Relaxed crystal structures

BiSc2Te2 (R-3m), relaxed in r2SCAN:
{"group": "R-3m", "cell": {"a": 4.179, "c": 30.83}, "sites": [["Bi", "3a", 0, 0, 0], ["Sc", "6c", 0, 0, 0.3946], ["Te", "6c", 0, 0, 0.2229]]}

TlSc4Te7 (P-3m1), relaxed in r2SCAN:
{"group": "P-3m1", "cell": {"a": 4.154, "c": 25.244}, "sites": [["Tl", "1a", 0, 0, 0], ["Te", "2d", "1/3", "2/3", 0.0939], ["Sc", "2d", "2/3", "1/3", 0.163], ["Te", "2c", 0, 0, 0.2266], ["Te", "2d", "1/3", "2/3", 0.3644], ["Sc", "2d", "2/3", "1/3", 0.4245], ["Te", "1b", 0, 0, 0.5]]}

AuScTe (P4/nmm), relaxed in r2SCAN:
{"group": "P4/nmm", "origin": 2, "cell": {"a": 4.089, "c": 8.168}, "sites": [["Au", "2a", 0.75, 0.25, 0], ["Sc", "2c", 0.25, 0.25, 0.2567], ["Te", "2c", 0.25, 0.25, 0.6361]]}

HgScTe (P4/nmm), relaxed in r2SCAN:
{"group": "P4/nmm", "origin": 2, "cell": {"a": 4.134, "c": 8.695}, "sites": [["Hg", "2a", 0.75, 0.25, 0], ["Sc", "2c", 0.25, 0.25, 0.2938], ["Te", "2c", 0.25, 0.25, 0.6428]]}

ScSnTe (P4/nmm), relaxed in r2SCAN:
{"group": "P4/nmm", "origin": 2, "cell": {"a": 4.094, "c": 9.052}, "sites": [["Sn", "2a", 0.75, 0.25, 0], ["Sc", "2c", 0.25, 0.25, 0.2795], ["Te", "2c", 0.25, 0.25, 0.6233]]}
